Relaxed structures from a DFT study of Mn on Ga's site at the P core of the 30° Shockley partial in GaP (F-43m)

They can include metastable forms and reference structures, such as a clean host or a free molecule. Learned potentials proposed many of the starting structures, and made any amorphous part.

The defect in the dipole's cell (Ga287MnP288, net moment 4 μB), relaxed in r2SCAN:
576
Lattice="20.6184 -18.908 0.9328 19.5518 18.908 -0.8187 0 0 15.4207" pbc="T T T"
P 12.013 9.039 -0.342
Ga 27.619 9.833 -0.275
P 16.532 5.894 -0.171
Ga 25.435 6.678 -0.194
P 18.738 9.032 -0.157
P 25.41 9.032 -0.2
Ga 14.256 9.815 -0.224
Ga 20.963 9.814 -0.151
P 14.285 12.185 -0.203
P 21.071 2.742 -0.06
Ga 16.598 3.536 -0.107
Ga 23.282 3.533 -0.086
P 23.221 5.89 -0.141
Ga 18.759 6.673 -0.141
P 20.966 12.173 -0.12
Ga 16.527 12.965 -0.13
Ga 23.186 12.958 -0.146
P 16.591 15.329 -0.05
P 23.207 15.315 -0.077
Ga 18.834 16.132 -0.023
P 18.969 -0.4 0.071
Ga 14.621 0.398 0.061
Ga 21.181 0.385 0.054
Ga 25.833 -2.751 0.237
P 12.47 -0.45 0.153
Ga 12.496 -2.807 0.28
P 30.423 -3.452 0.392
Ga 10.315 -6.052 0.452
Ga 30.407 -5.847 0.482
P 10.346 -3.741 0.461
P 8.07 -6.736 0.571
Ga 5.859 -2.794 0.683
Ga 32.693 -2.735 0.809
P 5.891 -0.426 0.807
Ga 3.751 0.424 0.917
P 39.64 -0.408 1.054
Ga 37.442 0.399 1.108
P 4.03 2.772 1.131
P 32.908 -0.375 1.191
Ga 6.299 3.531 1.212
P 6.389 5.902 1.311
Ga 33.194 3.626 1.426
P 33.207 5.967 1.47
Ga 8.652 6.669 1.518
P 9.201 -0.588 1.62
P 10.981 2.705 1.637
P 30.973 2.916 1.622
Ga 28.755 6.736 1.611
P 28.744 9.078 1.632
Ga 10.892 9.852 1.561
Ga 13.186 3.517 1.73
P 13.156 5.888 1.665
P 26.557 5.909 1.727
Ga 15.388 6.67 1.74
P 15.384 9.037 1.717
Ga 24.297 9.815 1.736
P 17.724 2.747 1.847
P 24.403 2.748 1.846
Ga 26.602 3.551 1.778
P 19.882 5.888 1.795
Ga 22.103 6.673 1.786
P 22.078 9.03 1.773
Ga 17.618 9.817 1.768
P 17.636 12.181 1.8
P 24.294 12.17 1.764
Ga 19.866 12.968 1.818
P 28.921 -0.393 1.948
Ga 24.535 0.392 1.949
Ga 19.944 3.53 1.855
P 19.918 15.329 1.897
Ga 22.146 16.131 1.881
P 15.65 -0.399 2.041
P 22.328 -0.404 1.982
Ga 11.296 0.405 1.995
Ga 17.858 0.392 1.998
Ga 30.978 0.639 2.033
P 18.012 -16.141 2.11
Ga 20.238 -15.343 2.08
P 20.237 -3.544 2.112
Ga 15.777 -2.755 2.137
Ga 22.459 -2.761 2.115
P 20.299 -12.982 2.158
Ga 15.875 -12.173 2.215
Ga 22.535 -12.199 2.17
P 15.872 -9.821 2.242
P 22.554 -9.835 2.2
Ga 24.792 -9.056 2.245
Ga 18.095 -9.041 2.201
P 18.07 -6.684 2.188
P 24.782 -6.689 2.222
Ga 20.294 -5.902 2.174
P 13.574 -3.563 2.226
P 26.98 -3.533 2.207
Ga 13.614 -5.917 2.264
Ga 27.019 -5.901 2.292
Ga 9.189 -2.871 2.308
Ga 29.219 -2.737 2.261
P 29.273 -9.854 2.383
Ga 11.419 -9.068 2.369
P 11.405 -6.721 2.399
P 31.533 -6.67 2.443
Ga 6.957 -5.954 2.511
Ga 33.785 -5.923 2.647
P 6.974 -3.606 2.56
Ga 7.167 0.405 2.618
P 33.839 -3.555 2.724
Ga 36.105 -2.782 2.818
P 2.73 -0.409 2.856
Ga 0.536 0.403 2.911
P 36.329 -0.418 3.017
Ga 34.154 0.396 3.093
P 7.444 2.694 3.081
P 34.259 2.771 3.315
P 9.773 5.856 3.446
Ga 32.1 6.73 3.42
Ga 29.859 3.705 3.548
P 29.86 6.022 3.539
P 12.023 9.052 3.513
Mn 9.743 3.416 3.566
Ga 11.984 6.668 3.558
Ga 14.257 9.829 3.632
Ga 27.63 9.84 3.577
P 14.345 2.743 3.709
P 27.711 2.772 3.707
P 16.524 5.886 3.683
P 23.227 5.893 3.712
Ga 18.753 6.669 3.715
Ga 25.44 6.688 3.659
P 18.738 9.031 3.698
P 25.415 9.043 3.654
Ga 20.965 9.817 3.704
P 14.281 12.199 3.656
P 20.979 12.18 3.734
Ga 16.522 12.97 3.729
Ga 23.203 12.97 3.708
P 21.074 2.744 3.791
Ga 16.576 3.524 3.753
Ga 23.283 3.535 3.767
P 16.576 15.333 3.815
P 23.256 15.332 3.778
Ga 18.816 16.13 3.836
P 19.004 -0.402 3.917
P 25.609 -0.406 3.916
Ga 14.465 0.395 3.937
Ga 21.208 0.388 3.898
Ga 27.788 0.404 3.856
P 21.327 -16.138 4.003
Ga 23.571 -15.346 4.014
Ga 19.114 -2.758 4.03
P 12.227 -0.415 4.044
Ga 16.922 -15.339 4.057
P 16.966 -12.978 4.128
P 23.643 -12.984 4.099
Ga 19.192 -12.192 4.095
P 19.203 -9.831 4.125
Ga 21.433 -9.05 4.125
P 21.414 -6.688 4.11
Ga 16.955 -5.904 4.117
Ga 23.646 -5.911 4.135
P 16.902 -3.548 4.06
P 23.591 -3.549 4.066
Ga 12.44 -2.76 4.138
Ga 25.819 -2.76 4.101
Ga 25.893 -12.21 4.162
P 25.917 -9.837 4.186
Ga 14.762 -9.047 4.182
P 14.74 -6.696 4.175
P 28.168 -6.67 4.246
P 12.547 -9.84 4.265
Ga 28.162 -9.053 4.293
Ga 10.26 -5.892 4.314
Ga 30.411 -5.858 4.34
P 10.221 -3.505 4.326
P 30.435 -3.464 4.253
P 8.062 -6.717 4.425
Ga 5.936 -2.789 4.538
P 6.181 -0.429 4.634
Ga 32.717 -2.76 4.65
Ga 3.941 0.397 4.749
P 39.573 -0.408 4.924
Ga 30.965 0.637 4.929
P 33.018 -0.41 5.006
Ga 37.378 0.403 4.989
P 4.076 2.758 4.999
Ga 6.347 3.513 5.016
P 6.403 5.889 5.152
Ga 33.199 3.622 5.266
P 33.207 5.964 5.328
Ga 8.659 6.668 5.319
P 30.983 2.9 5.426
Ga 10.893 9.853 5.412
P 13.145 5.866 5.513
Ga 28.749 6.743 5.491
P 28.742 9.083 5.493
P 10.999 2.629 5.553
Ga 13.2 3.488 5.629
Ga 26.59 3.557 5.628
P 19.884 5.888 5.648
P 26.551 5.913 5.583
Ga 15.379 6.66 5.593
Ga 22.104 6.671 5.639
P 15.381 9.03 5.568
P 22.077 9.028 5.628
Ga 17.616 9.812 5.622
Ga 24.296 9.81 5.593
P 24.29 12.164 5.625
P 17.729 2.747 5.697
P 24.393 2.749 5.702
Ga 19.947 3.53 5.708
P 17.638 12.177 5.651
Ga 19.869 12.967 5.669
P 19.923 15.329 5.741
Ga 22.152 16.136 5.72
P 15.671 -0.405 5.836
P 29.021 -0.363 5.761
Ga 17.873 0.392 5.819
Ga 24.499 0.391 5.829
Ga 20.227 -15.341 5.941
P 22.302 -0.407 5.851
P 17.997 -16.139 5.973
P 20.294 -12.981 6.016
Ga 22.53 -12.194 6.025
P 18.067 -6.685 6.048
Ga 20.291 -5.904 6.032
P 13.576 -3.567 6.045
P 20.232 -3.546 5.972
Ga 15.779 -2.76 5.976
Ga 22.453 -2.764 5.975
Ga 15.875 -12.174 6.071
P 15.871 -9.822 6.102
P 22.553 -9.831 6.056
Ga 24.793 -9.053 6.102
Ga 18.093 -9.042 6.059
P 24.785 -6.685 6.078
Ga 13.618 -5.921 6.103
Ga 27.023 -5.894 6.149
P 26.99 -3.523 6.062
Ga 29.232 -2.713 6.109
Ga 11.218 0.366 6.085
Ga 11.419 -9.072 6.192
P 11.407 -6.727 6.189
P 29.276 -9.854 6.252
P 31.531 -6.67 6.305
Ga 6.952 -5.969 6.378
Ga 9.162 -2.88 6.379
Ga 33.779 -5.911 6.51
P 6.954 -3.625 6.455
P 33.821 -3.539 6.602
P 2.758 -0.402 6.646
Ga 36.085 -2.768 6.682
Ga 0.557 0.404 6.718
Ga 7.096 0.414 6.678
P 36.24 -0.399 6.899
Ga 34.033 0.437 7.025
P 7.474 2.742 6.987
P 9.17 -0.594 7.069
P 34.23 2.794 7.185
Ga 9.791 3.445 7.347
P 9.767 5.838 7.305
Ga 32.09 6.735 7.277
Ga 29.873 3.607 7.403
P 29.872 5.958 7.385
Ga 12.007 6.653 7.41
P 12.014 9.038 7.366
Ga 27.62 9.832 7.435
P 16.533 5.894 7.536
Ga 25.434 6.678 7.52
P 25.41 9.032 7.511
Ga 14.255 9.818 7.482
P 14.283 12.19 7.506
P 14.398 2.738 7.578
P 27.699 2.778 7.552
Ga 16.61 3.537 7.615
Ga 23.281 3.533 7.627
P 23.22 5.889 7.569
Ga 18.761 6.673 7.569
P 18.739 9.033 7.553
Ga 20.965 9.816 7.56
P 20.969 12.175 7.591
Ga 16.525 12.968 7.578
Ga 23.19 12.961 7.565
P 23.214 15.319 7.635
P 25.653 -0.397 7.744
Ga 27.852 0.429 7.665
P 21.069 2.742 7.65
P 16.587 15.332 7.658
Ga 18.831 16.133 7.685
P 18.968 -0.401 7.78
Ga 14.637 0.394 7.778
Ga 21.179 0.384 7.764
P 21.334 -16.139 7.852
Ga 16.905 -15.34 7.919
Ga 23.576 -15.347 7.859
P 23.647 -12.985 7.947
P 16.886 -3.544 7.918
P 23.595 -3.546 7.919
Ga 19.102 -2.757 7.887
P 12.49 -0.464 7.883
P 16.962 -12.979 7.986
Ga 19.188 -12.193 7.952
Ga 25.9 -12.221 8.003
P 19.204 -9.832 7.981
P 25.918 -9.846 8.039
Ga 21.433 -9.05 7.981
Ga 14.75 -9.045 8.038
P 14.725 -6.69 8.033
P 21.417 -6.689 7.964
Ga 16.944 -5.902 7.974
Ga 23.648 -5.908 7.99
Ga 12.503 -2.819 8
Ga 25.822 -2.752 7.952
P 12.527 -9.82 8.12
Ga 28.159 -9.051 8.15
P 28.165 -6.67 8.106
P 30.424 -3.456 8.112
Ga 10.317 -6.056 8.162
Ga 30.406 -5.848 8.196
P 10.349 -3.745 8.17
P 8.071 -6.738 8.281
Ga 5.867 -2.786 8.395
Ga 32.692 -2.706 8.529
P 5.912 -0.411 8.526
Ga 3.763 0.424 8.63
P 39.626 -0.406 8.757
Ga 37.423 0.4 8.812
P 32.856 -0.354 8.918
P 4.063 2.772 8.855
Ga 6.343 3.536 8.908
P 6.388 5.9 9.021
Ga 33.16 3.614 9.147
P 33.2 5.959 9.183
Ga 8.648 6.648 9.2
P 9.217 -0.604 9.332
P 30.951 2.888 9.322
Ga 28.755 6.735 9.325
P 28.744 9.077 9.342
Ga 10.893 9.848 9.268
P 10.992 2.692 9.359
P 13.161 5.887 9.37
P 26.558 5.905 9.438
Ga 15.397 6.672 9.449
P 15.383 9.037 9.424
Ga 24.298 9.814 9.448
Ga 13.218 3.522 9.454
Ga 26.606 3.546 9.5
P 19.884 5.888 9.506
Ga 22.105 6.672 9.498
P 22.079 9.03 9.484
Ga 17.618 9.818 9.477
P 17.635 12.182 9.508
P 24.295 12.17 9.475
Ga 19.866 12.969 9.527
P 28.886 -0.393 9.614
P 17.736 2.745 9.564
P 24.404 2.748 9.558
Ga 19.953 3.53 9.57
P 19.916 15.331 9.605
Ga 22.145 16.132 9.589
P 22.322 -0.405 9.693
Ga 11.31 0.371 9.72
Ga 17.869 0.39 9.713
Ga 24.528 0.39 9.664
P 18.004 -16.142 9.822
Ga 20.231 -15.344 9.792
P 20.234 -3.545 9.822
Ga 22.456 -2.762 9.826
P 15.662 -0.403 9.758
P 20.297 -12.984 9.869
Ga 15.867 -12.177 9.927
Ga 22.533 -12.2 9.879
P 22.551 -9.837 9.911
Ga 18.091 -9.043 9.911
P 18.068 -6.686 9.898
P 24.778 -6.694 9.932
Ga 20.292 -5.904 9.883
P 13.58 -3.57 9.943
P 26.97 -3.538 9.918
Ga 15.783 -2.76 9.851
Ga 30.938 0.63 9.947
P 15.869 -9.824 9.952
Ga 24.789 -9.06 9.954
Ga 13.617 -5.924 9.978
Ga 27.012 -5.901 10.006
Ga 9.193 -2.889 10.021
Ga 29.2 -2.717 9.961
P 29.279 -9.872 10.101
Ga 11.419 -9.07 10.081
P 11.406 -6.724 10.11
P 31.532 -6.674 10.156
Ga 6.958 -5.958 10.222
P 6.975 -3.609 10.271
Ga 7.214 0.392 10.338
Ga 33.783 -5.918 10.357
P 33.837 -3.551 10.436
Ga 36.102 -2.78 10.527
P 2.728 -0.408 10.561
Ga 0.53 0.404 10.614
P 36.331 -0.419 10.725
Ga 34.144 0.369 10.814
P 7.501 2.71 10.836
P 34.245 2.757 11.026
Ga 32.097 6.729 11.132
Ga 9.787 3.437 11.203
P 9.773 5.83 11.17
P 12.013 9.037 11.224
Ga 29.882 3.702 11.262
P 29.859 6.022 11.251
Ga 12.012 6.652 11.274
Ga 14.254 9.819 11.341
Ga 27.632 9.836 11.288
P 14.355 2.739 11.425
P 27.727 2.759 11.416
P 16.527 5.887 11.394
P 23.23 5.892 11.424
Ga 18.757 6.67 11.425
Ga 25.444 6.686 11.372
P 18.739 9.032 11.408
P 25.417 9.041 11.365
Ga 20.966 9.818 11.415
P 14.277 12.191 11.364
P 20.978 12.181 11.444
Ga 16.519 12.966 11.438
Ga 23.203 12.971 11.418
P 21.083 2.744 11.506
Ga 16.589 3.526 11.467
Ga 23.291 3.533 11.481
P 16.574 15.33 11.523
P 23.256 15.335 11.486
Ga 18.813 16.128 11.545
P 19.013 -0.403 11.633
P 25.607 -0.404 11.627
Ga 21.217 0.387 11.616
Ga 27.799 0.379 11.557
P 21.331 -16.138 11.711
Ga 23.577 -15.344 11.722
Ga 19.119 -2.76 11.743
Ga 14.477 0.389 11.652
Ga 16.901 -15.343 11.765
P 16.963 -12.981 11.837
P 23.643 -12.982 11.809
Ga 19.187 -12.193 11.804
P 19.2 -9.831 11.835
Ga 21.43 -9.049 11.834
P 21.412 -6.689 11.82
Ga 16.958 -5.906 11.829
Ga 23.644 -5.911 11.845
P 16.907 -3.55 11.773
P 23.588 -3.551 11.776
Ga 25.814 -2.756 11.811
P 12.234 -0.42 11.764
Ga 25.891 -12.208 11.874
P 25.917 -9.837 11.895
Ga 14.763 -9.05 11.893
P 14.743 -6.7 11.888
Ga 12.443 -2.771 11.854
P 12.548 -9.84 11.976
Ga 28.163 -9.056 12.003
P 28.171 -6.672 11.955
Ga 10.262 -5.897 12.026
Ga 30.411 -5.843 12.046
P 10.223 -3.51 12.041
P 30.439 -3.449 11.954
P 8.063 -6.72 12.136
Ga 5.936 -2.787 12.246
P 6.183 -0.422 12.34
Ga 32.729 -2.74 12.368
Ga 31.009 0.626 12.437
Ga 3.937 0.398 12.454
P 39.576 -0.41 12.63
Ga 37.382 0.401 12.694
P 4.088 2.76 12.702
P 33.059 -0.413 12.761
Ga 6.354 3.525 12.768
P 6.396 5.895 12.869
Ga 33.188 3.619 12.975
P 33.211 5.963 13.038
P 30.994 2.871 13.136
Ga 8.65 6.651 13.066
Ga 10.893 9.851 13.126
P 10.94 2.673 13.224
P 13.148 5.87 13.233
Ga 28.754 6.74 13.202
P 28.743 9.082 13.207
Ga 13.191 3.499 13.32
Ga 26.606 3.549 13.329
P 26.557 5.908 13.294
Ga 15.388 6.661 13.306
Ga 22.106 6.671 13.349
P 15.38 9.029 13.279
P 22.077 9.029 13.338
Ga 17.616 9.812 13.332
Ga 24.296 9.81 13.302
P 24.288 12.164 13.335
P 17.736 2.746 13.408
P 24.404 2.748 13.417
Ga 19.953 3.53 13.418
P 19.885 5.888 13.359
P 17.636 12.176 13.361
Ga 19.867 12.967 13.379
Ga 22.149 16.135 13.429
P 29.074 -0.341 13.457
Ga 17.877 0.391 13.531
Ga 24.518 0.391 13.545
P 19.921 15.329 13.45
Ga 20.221 -15.34 13.644
P 15.674 -0.407 13.551
P 22.315 -0.405 13.57
P 17.994 -16.14 13.676
P 20.293 -12.979 13.723
Ga 22.528 -12.19 13.735
Ga 20.293 -5.903 13.743
P 20.235 -3.545 13.685
Ga 15.782 -2.762 13.688
Ga 22.457 -2.763 13.686
Ga 15.874 -12.174 13.781
P 15.873 -9.822 13.814
P 22.552 -9.828 13.764
Ga 24.791 -9.05 13.811
Ga 18.094 -9.041 13.77
P 18.069 -6.684 13.76
P 24.786 -6.683 13.786
Ga 13.62 -5.925 13.814
P 13.58 -3.571 13.758
P 26.995 -3.519 13.765
Ga 29.231 -2.683 13.801
Ga 11.178 0.368 13.771
Ga 11.42 -9.072 13.903
P 11.408 -6.727 13.902
Ga 27.024 -5.888 13.853
P 29.28 -9.87 13.956
P 31.53 -6.67 14.011
Ga 6.951 -5.97 14.087
Ga 9.159 -2.881 14.091
Ga 33.781 -5.919 14.221
P 6.951 -3.626 14.164
P 33.83 -3.551 14.309
Ga 36.091 -2.77 14.394
P 2.753 -0.403 14.351
Ga 0.554 0.404 14.424
Ga 7.08 0.414 14.394
P 36.278 -0.404 14.621
Ga 34.083 0.433 14.711
P 7.46 2.739 14.719
P 9.153 -0.594 14.778
P 34.242 2.792 14.887
P 9.761 5.841 15.034
Ga 32.094 6.738 14.981
Ga 9.776 3.447 15.093
Ga 29.892 3.602 15.083
P 29.879 5.956 15.1
Ga 12.003 6.655 15.135
P 14.382 2.742 15.274
P 27.715 2.779 15.266
Ga 27.9 0.432 15.352
P 25.69 -0.393 15.466
P 21.327 -16.138 15.551
Ga 16.913 -15.338 15.627
Ga 23.566 -15.343 15.559
P 16.887 -3.543 15.63
P 23.603 -3.542 15.63
Ga 19.103 -2.756 15.598
P 16.966 -12.977 15.694
P 23.644 -12.981 15.654
Ga 19.192 -12.191 15.662
Ga 25.896 -12.214 15.729
P 19.206 -9.83 15.692
P 25.917 -9.84 15.747
Ga 14.752 -9.044 15.748
Ga 21.436 -9.047 15.692
P 14.726 -6.689 15.744
P 21.421 -6.686 15.676
Ga 16.945 -5.901 15.685
Ga 23.652 -5.905 15.699
P 12.529 -9.818 15.831
P 28.166 -6.667 15.807
Ga 28.159 -9.049 15.855
